Relaxed surfaces of Hf5O9S (P21/c)

Miller indices refer to the conventional cell with roughly a = 27.4 Å, b = 5.2 Å, c = 5.3 Å, beta = 99.8°. A slab's termination, or an adsorbate's site, needn't be the most stable one. Unless it was free, the lattice is the bulk crystal's, which may come from another functional.

A (31-1) slab (60 Hf, 108 O and 12 S atoms), relaxed in r2SCAN:
180
Lattice="7.3969 0 0 0.6148 27.8582 0 0 0 27.813" pbc="T T F"
O 2.999 21.835 7.585
O 7.765 21.591 8.459
Hf 2.159 20.445 8.733
O 5.437 24.532 8.719
O 0.53 10.219 8.776
O 7.798 19.093 8.777
O 4.184 19.486 8.783
Hf 6.094 20.26 8.75
O 1.706 24.277 8.79
Hf 3.608 23.199 8.875
S 0.996 13.924 8.995
O 5.364 22.085 9.006
O 6.117 27.475 9.102
Hf 7.07 23.361 9.232
S 4.721 14.067 9.266
O 3.422 16.845 9.363
O 3.077 10.656 9.758
O 5.495 7.506 9.937
O 5.498 10.019 9.91
O 1.934 7.92 9.969
Hf 3.85 8.708 9.966
Hf 7.269 8.778 9.977
Hf 1.23 11.556 10
O 2.7 21.833 10.11
O 3.587 27.094 10.089
Hf 1.93 25.777 10.208
Hf 5.362 26.024 10.202
O 1.192 27.666 10.247
O 4.229 2.027 10.295
O 0.589 2.265 10.267
O 0.871 16.502 10.277
Hf 6.201 0.918 10.388
Hf 2.644 15.433 10.438
Hf 4.658 11.777 10.515
Hf 6.653 15.198 10.53
Hf 4.129 18.225 10.547
O 7.358 25.057 10.53
O 1.229 5.178 10.562
O 5.908 17.173 10.563
O 2.22 19.358 10.637
O 3.619 24.564 10.588
Hf 2.234 1.095 10.699
O 6.115 19.803 10.663
Hf 7.735 18.365 10.82
O 6.877 22.627 11.1
O 0.555 10.101 11.354
S 6.805 12.779 11.472
Hf 4.447 3.609 11.636
O 6.109 4.885 11.595
Hf 0.482 3.775 11.726
O 3.727 5.599 11.659
Hf 1.9 6.585 11.714
S 2.759 12.953 11.706
O 6.061 27.434 11.665
O 7.365 7.639 11.831
O 3.833 8.23 11.867
O 3.12 16.943 11.863
O 2.502 2.88 11.988
O 6.122 2.382 12.062
Hf 5.459 6.762 12.111
Hf 2.565 21.117 12.053
O 4.206 19.811 12.349
Hf 5.967 21.165 12.33
O 4.314 22.344 12.332
O 1.852 25.545 12.272
O 4.639 10.909 12.377
O 0.625 20.381 12.391
O 5.507 25.04 12.376
O 1.835 23.027 12.456
Hf 7.496 24.086 12.471
O 1.992 0.455 12.584
S 5.092 14.939 12.647
Hf 3.58 24.209 12.75
O 7.423 17.914 12.836
S 1.052 15.067 12.872
O 1.107 5.277 13.119
Hf 0.327 9.408 13.299
O 1.949 8.1 13.594
O 5.781 8.615 13.597
Hf 3.711 9.492 13.607
O 2.045 10.656 13.594
Hf 5.743 26.817 13.615
O 4.375 3.4 13.703
Hf 5.262 12.365 13.716
O 6.663 22.694 13.741
O 0.65 2.838 13.818
Hf 3.198 16.371 13.822
O 6.877 0.166 13.919
O 4.363 0.856 13.894
Hf 2.658 1.978 13.918
O 6.988 11.265 13.9
O 4.867 17.615 13.913
Hf 1.8 26.902 13.895
Hf 1.26 12.509 13.991
O 3.808 26.043 13.995
O 5.192 6.186 14.072
Hf 6.593 16.515 14.097
O 7.48 25.481 14.11
Hf 6.112 2.063 14.198
O 2.413 18.224 14.219
Hf 0.747 19.388 14.206
O 6.074 20.265 14.216
O 2.509 20.78 14.219
Hf 4.131 19.472 14.514
O 3.351 23.603 14.694
S 3.406 13.813 14.941
O 4.432 10.966 14.977
Hf 0.878 4.671 15.063
O 1.851 0.567 15.229
S 6.763 13.941 15.166
Hf 4.359 4.794 15.342
O 6.348 3.84 15.437
O 2.623 5.854 15.357
O 3.833 8.499 15.422
O 7.216 17.972 15.436
O 2.606 3.336 15.541
O 0.144 6.536 15.481
Hf 5.888 7.715 15.483
O 0.252 9.069 15.464
Hf 6.396 22.118 15.702
Hf 1.893 7.764 15.76
O 1.956 26 15.825
O 5.733 26.498 15.751
O 1.338 11.937 15.95
O 0.626 20.65 15.946
O 4.49 21.241 15.982
O 5.794 1.446 16.147
S 1.699 15.927 16.107
Hf 2.558 22.295 16.099
Hf 3.976 25.106 16.087
O 0.731 23.281 16.154
O 5.746 23.995 16.218
Hf 7.408 25.272 16.177
S 5.05 16.101 16.341
O 3.903 18.779 16.459
O 4.978 6.253 16.713
Hf 4.12 10.516 16.993
O 5.74 9.077 17.15
Hf 2.224 27.785 17.114
O 0.84 4.316 17.225
O 2.238 9.522 17.176
O 4.497 3.823 17.283
Hf 0.329 10.655 17.266
O 5.947 11.707 17.25
Hf 5.202 13.682 17.283
Hf 7.197 17.104 17.298
O 3.229 23.702 17.251
Hf 5.039 0.104 17.425
Hf 1.814 13.447 17.375
O 3.587 12.378 17.536
O 3.869 26.615 17.546
O 7.626 26.854 17.518
O 3.266 1.214 17.566
Hf 6.493 2.856 17.611
Hf 2.528 3.103 17.605
O 0.871 1.787 17.724
O 1.758 7.047 17.703
Hf 3.228 17.325 17.813
Hf 4.586 20.102 17.836
Hf 0.608 20.172 17.847
O 2.524 20.96 17.844
O 6.357 18.861 17.903
O 6.36 21.374 17.876
O 1.381 18.224 18.055
O 1.036 12.035 18.45
S 7.134 14.813 18.547
Hf 4.785 5.519 18.581
O 5.738 1.405 18.711
O 6.491 6.795 18.807
S 3.462 14.956 18.818
Hf 0.85 5.681 18.938
O 2.752 4.604 19.023
O 0.274 9.394 19.03
O 4.057 9.787 19.036
O 3.928 18.661 19.037
O 6.418 4.348 19.094
Hf 2.299 8.435 19.08
Hf 5.761 8.62 19.063
O 4.09 7.29 19.354
O 1.459 7.046 20.228

A (41-1) slab (80 Hf, 144 O and 16 S atoms), relaxed in r2SCAN with the first 127 atoms held:
240
Lattice="7.3969 0 0 -2.9388 29.0977 0 0 0 30.2656" pbc="T T F"
O 4.748 6.462 11.721
O 4.712 14.151 11.747
O -0.04 21.244 11.685
O 0.895 24.015 11.727
O 4.734 24.502 11.678
O 0.932 5.944 11.821
O 5.467 9.305 11.769
S -0.353 17.071 11.78
Hf 5.429 2.039 12.017
Hf 2.987 5.08 12.035
O 4.676 3.95 12.097
O -0.253 3.289 12.238
Hf 1.435 2.159 12.299
Hf 6.391 5.2 12.318
O 3.491 1.295 12.514
O 7.072 0.777 12.613
O 0.589 12.322 12.607
O 1.524 15.093 12.65
S 1.837 19.266 12.554
O 4.168 22.186 12.588
O 3.414 27.032 12.565
O 4.146 11.835 12.657
S 5.269 19.375 12.809
Hf 1.252 7.912 12.883
Hf 6.213 10.954 12.908
O 0.5 9.822 12.982
O 2.969 9.161 13.078
Hf 4.657 8.032 13.163
Hf 2.222 11.074 13.187
O 2.195 3.799 13.434
O -0.685 7.168 13.381
O -0.771 25.238 13.407
O -0.066 28.104 13.436
O 2.898 6.65 13.479
O 2.777 24.754 13.465
O 1.616 22.076 13.638
Hf 4.46 13.805 13.749
Hf 1.981 16.808 13.7
Hf -0.038 20.849 13.734
Hf 4.838 23.868 13.725
O -1.207 15.056 13.871
O -0.863 22.729 13.863
Hf 0.489 13.916 14.01
Hf 5.366 16.936 14.001
Hf 3.346 20.977 14.034
Hf 0.867 23.979 13.985
O 3.711 15.709 14.096
O 5.368 2.036 14.256
O 6.071 4.888 14.3
O 5.393 9.681 14.298
O 6.098 12.547 14.328
O 2.55 13.03 14.269
O 1.554 1.518 14.354
Hf 3.105 26.711 14.547
Hf 3.609 0.655 14.571
O 2.358 28.623 14.656
Hf -0.886 26.83 14.827
O -2.57 27.963 14.752
Hf 7.014 0.775 14.852
S 0.058 18.41 14.925
O 1.194 7.909 15.121
O 1.159 15.599 15.147
O 3.803 22.692 15.085
O 4.738 25.462 15.127
O 1.181 25.949 15.078
O 4.775 7.392 15.221
O 1.913 10.753 15.169
S 3.49 18.519 15.18
Hf 1.875 3.486 15.417
Hf -0.566 6.528 15.436
O 1.122 5.398 15.497
O 3.59 4.737 15.638
Hf 5.278 3.607 15.699
Hf 2.837 6.648 15.718
O -0.063 2.742 15.914
O 3.518 2.225 16.014
O 4.432 13.77 16.007
O 5.367 16.541 16.05
S -1.717 20.714 15.954
O 0.615 23.634 15.988
O -0.14 28.48 15.965
O 0.593 13.283 16.057
S 1.715 20.822 16.21
Hf 5.095 9.36 16.283
Hf 2.659 12.402 16.308
O 4.344 11.27 16.383
O -0.584 10.609 16.478
Hf 1.103 9.479 16.564
Hf 6.065 12.521 16.588
O 6.716 0.454 16.836
O 6.038 5.246 16.834
O 3.158 8.616 16.781
O 3.072 26.686 16.807
O -0.656 8.098 16.879
O -0.777 26.202 16.865
O -1.937 23.524 17.039
Hf 0.906 15.253 17.149
Hf -1.572 18.256 17.1
Hf 3.805 22.297 17.134
Hf 1.284 25.316 17.125
O 2.637 16.504 17.272
O 2.98 24.177 17.263
Hf 4.332 15.364 17.41
Hf 1.812 18.384 17.401
Hf -0.208 22.425 17.435
Hf 4.711 25.427 17.386
O 0.157 17.157 17.496
O 1.815 3.484 17.656
O 2.517 6.336 17.701
O 1.839 11.129 17.698
O 2.545 13.995 17.728
O -1.003 14.478 17.67
O 5.398 2.966 17.754
Hf -0.448 28.159 17.947
Hf 0.056 2.103 17.971
O 1.743 0.973 18.057
O 4.212 0.313 18.152
Hf 2.958 28.278 18.227
Hf 3.461 2.223 18.252
S 3.902 19.858 18.325
O 5.038 9.357 18.521
O 5.002 17.047 18.547
O 0.25 24.139 18.485
O 1.184 26.91 18.528
O -2.373 27.397 18.478
O 5.756 12.201 18.57
S -0.063 19.967 18.581
O 5.839 2.207 7.507
O 0.913 5.073 8.321
O 4.58 4.813 8.383
O 1.607 8.066 8.379
O 3.295 2.079 8.49
Hf 6.491 3.714 8.594
O 0.879 2.638 8.711
Hf 5.082 0.94 8.85
Hf 1.623 0.787 8.891
Hf 2.557 3.94 8.925
O 7.099 0.044 9.003
S 5.284 17.828 9.136
O 0.384 28.746 9.124
O 4.684 13.969 9.224
O 0.314 20.891 9.174
O 0.351 10.623 9.304
O 4.14 10.879 9.265
S 1.563 17.918 9.35
O 6.476 7.794 9.424
O 4.095 8.401 9.484
Hf 2.319 9.494 9.499
Hf 4.816 6.477 9.611
Hf 0.839 6.705 9.618
Hf 5.749 9.727 9.822
O 5.677 2.501 10.02
O 2.856 5.812 10.02
O 3.419 26.603 10.027
O 6.464 5.299 10.123
O 5.112 20.615 10.076
O -1.001 23.469 10.055
O 2.816 23.627 10.077
O -0.158 14.408 10.189
O 2.212 13.674 10.281
Hf 5.423 15.397 10.284
Hf -0.503 19.578 10.339
Hf 0.994 22.322 10.349
O 2.729 21.153 10.434
Hf 0.598 12.337 10.454
Hf 3.992 12.569 10.511
Hf 3.525 19.259 10.489
Hf 4.445 22.511 10.616
Hf 1.443 15.618 10.687
O 5.145 0.146 10.905
O 1.572 0.633 10.852
O 2.288 3.454 10.854
O 1.564 8.299 10.913
O 6.061 11.683 10.902
O 2.243 11.191 10.974
O -1.432 27.15 11.004
Hf 4.133 28.136 10.985
Hf -0.75 25.167 11.228
O 0.947 26.461 11.184
Hf 2.697 25.329 11.335
Hf 0.293 28.368 11.349
S 3.599 16.893 11.572
O 1.223 8.841 18.57
Hf 5.663 4.979 18.917
Hf 3.254 8.018 18.925
Hf -0.704 8.184 19.021
O 5.006 6.894 19.066
Hf 1.818 5.214 19.285
O -0.017 6.207 19.279
O 0.869 15.203 19.338
S 2.091 22.126 19.3
O 6.593 0.786 19.42
O -0.08 3.62 19.421
O 3.745 4.106 19.369
O 4.447 14.72 19.408
O 1.838 18.027 19.442
O 4.411 25.055 19.357
S -1.835 22.322 19.554
Hf 1.534 10.813 19.664
Hf -0.938 13.836 19.849
Hf 2.509 14.068 19.876
Hf 4.976 11.036 19.991
O 3.208 12.139 19.975
O 0.825 12.742 20.063
O 3.229 1.732 20.25
O 2.545 6.739 20.24
O 3.144 9.679 20.219
O -0.445 9.908 20.187
O 3.104 27.486 20.247
O -0.48 28.004 20.162
Hf 0.318 23.574 20.44
Hf 4.739 16.701 20.506
Hf -1.749 19.948 20.627
Hf -2.227 26.612 20.612
Hf 0.797 16.9 20.748
O -0.946 18.049 20.681
Hf 1.163 26.828 20.667
Hf 2.285 19.647 20.798
Hf 3.729 23.792 20.826
O -0.456 25.508 20.834
O 2.775 15.77 21.043
O 1.915 24.777 20.953
O 5.679 12.495 21.096
O -1.034 15.559 21.051
O 4.071 18.596 21.055
O 5.569 4.58 21.153
Hf 6.343 0.278 21.34
O 1.794 4.187 21.268
Hf 3.814 3.289 21.423
Hf -0.128 3.441 21.382
O 0.625 1.587 21.551
Hf 2.404 0.514 21.67
O 5.606 2.144 21.785
S 0.211 21.285 21.78
O 1.463 18.313 21.943
O 4.486 25.198 21.89
O -2.346 28.245 21.923
O 1.383 28.486 21.878
S 3.884 21.389 21.984
O 3.059 2.012 22.762

A (41-1) slab (80 Hf, 144 O and 16 S atoms), relaxed in r2SCAN with the first 126 atoms held:
240
Lattice="7.3969 0 0 -2.9388 29.0977 0 0 0 30.345" pbc="T T F"
O 1.971 7.239 11.733
O 1.85 25.343 11.72
O 4.813 3.89 11.762
O 5.519 6.756 11.792
O -1.964 24.825 11.818
O 2.553 28.195 11.764
Hf 2.526 20.92 12.011
Hf 0.091 23.962 12.035
O 1.778 22.832 12.12
O 4.247 22.172 12.216
Hf -1.465 21.039 12.291
Hf 3.496 24.081 12.316
S -0.521 12.619 12.389
O 3.224 16.9 12.549
O 0.601 20.158 12.542
O 0.615 2.118 12.585
O 1.334 4.962 12.633
O 0.579 9.808 12.611
S 2.911 12.727 12.644
O 4.159 19.671 12.591
O 4.196 1.601 12.685
Hf 6.251 0.737 12.9
Hf -1.643 26.793 12.881
O -2.396 28.704 12.961
O 0.072 28.043 13.102
Hf 2.258 0.857 13.182
Hf 1.76 26.913 13.163
S 5.101 14.922 13.418
O -0.719 22.688 13.429
O 3.816 26.049 13.378
O 0.013 7.492 13.521
O 3.853 7.979 13.471
O 4.788 10.75 13.514
O 0.035 17.842 13.452
O 0 25.532 13.478
Hf 4.516 3.569 13.747
S 1.136 15.031 13.674
O 3.764 5.478 13.847
Hf 2.08 6.611 13.772
O 6.233 4.818 13.942
Hf 0.524 3.688 14.028
Hf 5.486 6.73 14.052
O 2.578 2.825 14.245
O 6.162 2.307 14.343
O -1.356 20.411 14.329
O 2.493 20.894 14.271
O 3.198 23.76 14.3
O 2.52 28.553 14.298
O 4.88 17.732 14.503
Hf 0.327 9.462 14.613
Hf 5.245 12.464 14.564
Hf 3.225 16.505 14.598
Hf 0.705 19.525 14.589
O 2.057 10.712 14.736
O 2.401 18.385 14.727
Hf 4.131 19.636 14.85
Hf 3.753 9.573 14.874
Hf 1.233 12.592 14.865
Hf -0.787 16.633 14.899
O -0.422 11.365 14.96
O 5.814 8.687 15.134
O -1.704 26.791 15.12
O 1.938 0.545 15.165
O 1.26 5.337 15.162
O 1.965 8.203 15.192
O 1.88 26.273 15.218
Hf -1.028 22.368 15.411
Hf 3.934 25.41 15.435
O -1.775 24.28 15.521
O 0.694 23.619 15.616
Hf 2.378 22.487 15.691
Hf -0.058 25.529 15.716
S 3.322 14.067 15.789
O -0.33 18.348 15.949
O 4.445 21.606 15.942
O 4.458 3.566 15.985
O 5.177 6.409 16.034
O 4.423 11.255 16.011
S -0.643 14.175 16.045
O 0.605 21.119 15.992
O 0.642 3.049 16.085
Hf 2.698 2.185 16.3
Hf 2.2 28.241 16.281
O 4.386 1.054 16.361
O 6.854 0.393 16.502
Hf 6.101 2.305 16.582
Hf -1.793 28.361 16.563
S 1.547 16.37 16.819
O 3.124 24.136 16.829
O 0.262 27.497 16.778
O 3.857 8.94 16.921
O 0.299 9.427 16.871
O 1.234 12.197 16.914
O 3.879 19.29 16.852
O 3.843 26.98 16.878
Hf 0.962 5.016 17.147
S 4.979 16.479 17.074
O 0.211 6.926 17.247
Hf 5.923 8.059 17.172
O 2.68 6.266 17.343
Hf 4.367 5.136 17.428
Hf 1.932 8.178 17.452
O 6.422 4.273 17.645
O 1.905 0.903 17.698
O 2.608 3.755 17.743
O 2.487 21.859 17.73
O -1.061 22.342 17.671
O -0.355 25.208 17.701
O 1.327 19.18 17.903
Hf 4.17 10.91 18.014
Hf 1.692 13.912 17.964
Hf -0.328 17.953 17.998
Hf 4.548 20.973 17.989
O 5.9 12.16 18.136
O -1.153 19.833 18.127
Hf 0.578 21.084 18.25
Hf 0.199 11.021 18.274
Hf 5.076 14.04 18.265
Hf 3.056 18.081 18.299
O 3.421 12.813 18.361
O 2.261 10.134 18.534
O 2.14 28.239 18.52
O 5.781 1.993 18.565
O 5.103 6.785 18.563
O 5.808 9.651 18.592
O -1.674 27.721 18.618
O 2.958 21.054 7.514
O -1.977 23.922 8.319
O 1.687 23.673 8.375
O -1.278 26.906 8.376
O 0.384 20.933 8.466
Hf 3.591 22.568 8.595
O -2.027 21.495 8.774
Hf -1.283 19.639 8.91
Hf 2.172 19.796 8.86
Hf -0.337 22.791 8.926
O 0.413 18.511 9.136
O 4.196 18.904 9.051
O 4.196 0.62 9.233
O 4.874 3.638 9.233
O 0.413 0.346 9.29
O 3.595 26.644 9.434
O 1.214 27.249 9.464
Hf -0.567 28.343 9.49
Hf 1.924 25.333 9.605
Hf -2.046 25.555 9.617
Hf 2.87 28.572 9.81
S 1.135 13.469 9.998
O 2.74 21.382 10.017
O -0.034 24.667 10.018
O 3.637 6.229 10.122
O 0.029 6.492 10.113
O 0.575 9.59 10.091
O 3.533 16.366 10.068
O 3.569 24.156 10.126
S 4.811 13.511 10.203
O 2.341 3.386 10.272
O -0.036 4 10.345
Hf 5.584 5.081 10.34
Hf 0.677 2.063 10.462
Hf 4.1 2.291 10.482
Hf 1.624 5.325 10.672
O 6.12 1.404 10.891
O 2.235 19.034 10.896
O -1.311 19.475 10.877
O -0.581 22.316 10.86
O -1.306 27.151 10.914
O 2.323 0.909 10.993
O 0.974 16.21 11.018
O 3.121 10.04 11.059
Hf 1.299 11.037 11.148
Hf 4.18 17.936 11.052
O 5.496 9.278 11.155
O -1.408 16.896 11.157
Hf 3.889 7.931 11.293
Hf -0.643 14.928 11.306
Hf 2.75 15.145 11.329
Hf -0.118 8.186 11.359
Hf 0.348 18.106 11.361
Hf 4.72 11.247 11.55
Hf 2.802 23.853 18.877
Hf 0.361 26.88 18.931
Hf 3.794 27.061 19.025
O 2.124 25.763 19.097
S -0.162 15.457 19.24
O 4.505 25.068 19.248
O 0.898 4.994 19.332
Hf -1.053 24.062 19.298
O 4.49 4.495 19.44
O 1.622 7.826 19.417
O 0.853 12.673 19.432
S 3.166 15.605 19.353
O 3.611 19.775 19.395
O 4.42 22.477 19.448
O 0.909 23.005 19.401
Hf 1.585 0.583 19.666
Hf 6.501 3.603 19.852
Hf 2.54 3.841 19.873
Hf 5.02 0.809 19.99
O 3.245 1.918 19.997
O 0.867 2.518 20.047
O 4.138 10.836 20.201
S 5.41 17.693 20.168
O 0.332 20.622 20.234
O -0.347 25.596 20.248
O 0.259 28.552 20.223
O 4.042 28.79 20.191
O 0.322 10.334 20.268
O 5.086 13.692 20.322
S 1.445 17.92 20.416
Hf 4.806 6.438 20.523
Hf 2.329 9.459 20.703
Hf 5.778 9.686 20.729
Hf 0.853 6.659 20.841
O 6.472 7.754 20.83
O 4.091 8.367 20.916
O 5.733 2.262 21.098
O 6.418 5.285 21.094
O 2.804 5.558 21.05
Hf 3.596 19.054 21.328
O -1.08 22.952 21.272
O 2.747 23.374 21.292
Hf 0.613 12.297 21.378
Hf 0.974 22.127 21.423
Hf 4.379 22.196 21.403
O 2.345 13.661 21.516
Hf 1.535 15.534 21.469
Hf 4.066 12.511 21.608
Hf 5.587 15.223 21.716
Hf -0.381 19.331 21.731
O 2.761 20.888 21.702
O 1.542 8.122 21.945
O 2.239 11.171 21.924
O 6.052 11.385 21.895
O 5.185 20.255 21.864
O -0.03 14.19 21.967
S 3.492 16.792 22.659
O 4.759 13.878 22.84
O 0.32 20.8 22.779
S -0.209 16.993 22.892

A (11-1) slab (60 Hf, 108 O and 12 S atoms), relaxed in r2SCAN with the first 72 atoms held:
180
Lattice="7.3969 0 0 0.3251 26.7736 0 0 0 27.5372" pbc="T T F"
O 2.401 17 11.531
Hf 4.17 8.836 11.721
O 5.808 7.452 11.777
Hf 0.705 18.107 11.837
O 1.623 5.473 11.872
O 2.261 7.921 11.907
O 6.041 19.025 11.935
Hf 0.199 8.84 12.004
O 6.678 21.473 11.97
Hf 4.131 18.11 12.121
O 2.493 19.494 12.065
O 5.9 9.946 12.311
O 6.451 2.367 12.441
Hf 4.805 3.761 12.37
O 2.228 0.425 12.529
O 2.868 2.883 12.548
O 7.067 16.5 12.646
Hf 0.813 3.764 12.675
S 1.547 14.34 12.697
O 3.421 10.464 12.767
Hf 1.692 11.631 12.82
O 6.523 4.841 13.027
S 4.979 14.344 12.974
Hf 5.754 25.477 13.027
Hf 5.076 11.635 13.146
O 7.397 24.084 13.098
O 4.054 5.488 13.19
O 3.198 22.133 13.184
O 3.816 24.6 13.203
Hf 1.76 25.481 13.334
Hf 2.369 6.564 13.552
O 0.303 7.474 13.656
O 0.869 9.962 13.697
O 0.605 19.046 13.742
Hf 6.369 20.422 13.681
O 7.469 26.549 13.708
O 4.676 0.44 13.829
O 4.143 7.944 13.796
O 3.879 17.027 13.84
Hf 5.775 6.568 13.857
O 4.445 19.515 13.881
Hf 2.378 20.425 13.985
Hf 2.987 1.509 14.203
O 0.932 2.389 14.334
O 0.694 21.501 14.347
O 4.748 2.906 14.439
O 1.549 4.857 14.353
Hf 7.069 15.355 14.391
Hf 6.391 1.512 14.51
O 5.622 22.148 14.51
S 7.166 12.646 14.563
Hf 3.056 15.358 14.717
S 3.2 12.649 14.84
O 1.327 16.525 14.77
O 5.078 10.489 14.891
Hf 3.934 23.225 14.862
O 1.88 24.106 14.99
O 2.52 26.564 15.008
O 5.693 24.622 15.097
O 6.244 17.043 15.226
Hf 7.339 23.229 15.167
Hf 0.617 8.879 15.417
O 2.255 7.496 15.472
Hf 4.548 18.15 15.533
O 5.467 5.516 15.567
O 6.104 7.965 15.602
O 2.487 19.068 15.63
Hf 4.043 8.883 15.7
O 3.124 21.516 15.666
Hf 0.578 18.153 15.816
O 6.336 19.537 15.76
O 2.347 9.989 16.006
O 4.449 10.871 7.634
O 5.137 5.463 8.126
O 1.99 7.929 8.053
O 5.828 8.293 8.188
Hf 0.361 9.076 8.359
Hf 3.762 9.16 8.384
O 2.001 10.383 8.568
O 6.978 11.021 8.671
O 5.75 0.325 8.797
O 2.638 2.604 8.755
O 6.465 3.019 8.818
Hf 0.976 3.781 8.97
Hf 4.419 3.858 9.014
S 4.962 14.385 8.982
O 2.654 5.039 9.177
Hf 5.148 11.831 9.177
S 1.294 14.438 9.224
O 0.228 5.647 9.395
O 3.604 24.241 9.387
O 6.682 21.994 9.465
O 7.429 24.673 9.467
Hf 5.782 6.6 9.589
Hf 1.175 11.914 9.646
Hf 1.945 25.427 9.621
Hf 5.38 25.49 9.663
O 3.85 7.576 9.924
O 3.63 26.646 9.926
O 0.879 0.515 10.019
O 4.192 19.163 10.008
Hf 1.947 6.638 10.126
O 0.296 8.098 10.068
O 4.422 10.052 10.063
O 7.387 17.074 10.225
O 0.671 19.62 10.236
Hf 6.441 1.433 10.286
Hf 2.57 20.339 10.26
Hf 6.001 20.362 10.324
O 4.516 2.408 10.628
O 4.998 4.925 10.633
O 1.85 22.217 10.643
O 0.916 2.957 10.741
O 4.268 21.524 10.674
Hf 2.593 1.529 10.778
Hf 3.214 15.178 10.846
S 3.325 12.59 10.943
Hf 6.601 15.481 10.855
Hf 7.397 23.099 10.935
O 4.788 16.496 11.027
O 1.165 10.474 11.16
S 6.743 12.657 11.231
O 5.47 24.076 11.295
O 6.003 26.559 11.295
Hf 3.558 23.221 11.43
O 1.876 24.645 11.407
O 2.872 2.345 16.13
Hf 1.19 3.769 16.107
O 6.141 0.431 16.242
O 6.675 2.914 16.242
S 5.402 14.333 16.306
O 3.583 16.515 16.377
O 7.357 10.493 16.51
Hf 4.747 3.891 16.602
S 1.423 14.399 16.594
Hf 5.544 11.509 16.682
Hf 1.534 11.812 16.691
O 3.832 24.032 16.796
Hf 2.154 25.46 16.759
O 2.898 4.772 16.894
O 0.48 5.466 16.863
O 7.146 22.065 16.904
O 7.628 24.581 16.909
Hf 6.144 6.627 17.213
Hf 2.178 6.65 17.277
O 4.077 7.369 17.301
O 4.758 9.916 17.312
Hf 5.704 25.557 17.251
Hf 2.8 20.351 17.411
O 0.556 7.826 17.529
O 0.326 16.937 17.475
O 4.452 18.892 17.469
O 3.868 26.474 17.518
O 1.118 0.344 17.612
O 0.898 19.414 17.613
Hf 6.764 1.499 17.874
Hf 2.803 1.563 17.916
Hf 3.572 15.076 17.891
Hf 6.362 20.39 17.949
O 4.716 2.317 18.071
O 5.463 4.995 18.072
O 4.52 21.342 18.142
O 1.143 2.749 18.15
S 3.453 12.551 18.313
Hf 6.997 15.159 18.36
O 2.094 21.951 18.36
Hf 0.328 23.131 18.523
S 7.183 12.604 18.555
Hf 3.772 23.208 18.567
O 5.68 23.97 18.719
O 6.394 26.665 18.74
O 2.109 24.385 18.782
O 5.166 15.968 18.866
O 2.747 16.607 18.969
Hf 0.986 17.829 19.153
Hf 4.387 17.914 19.179
O 6.316 18.697 19.349
O 7.008 21.527 19.411
O 2.758 19.06 19.484
O 0.298 16.119 19.903
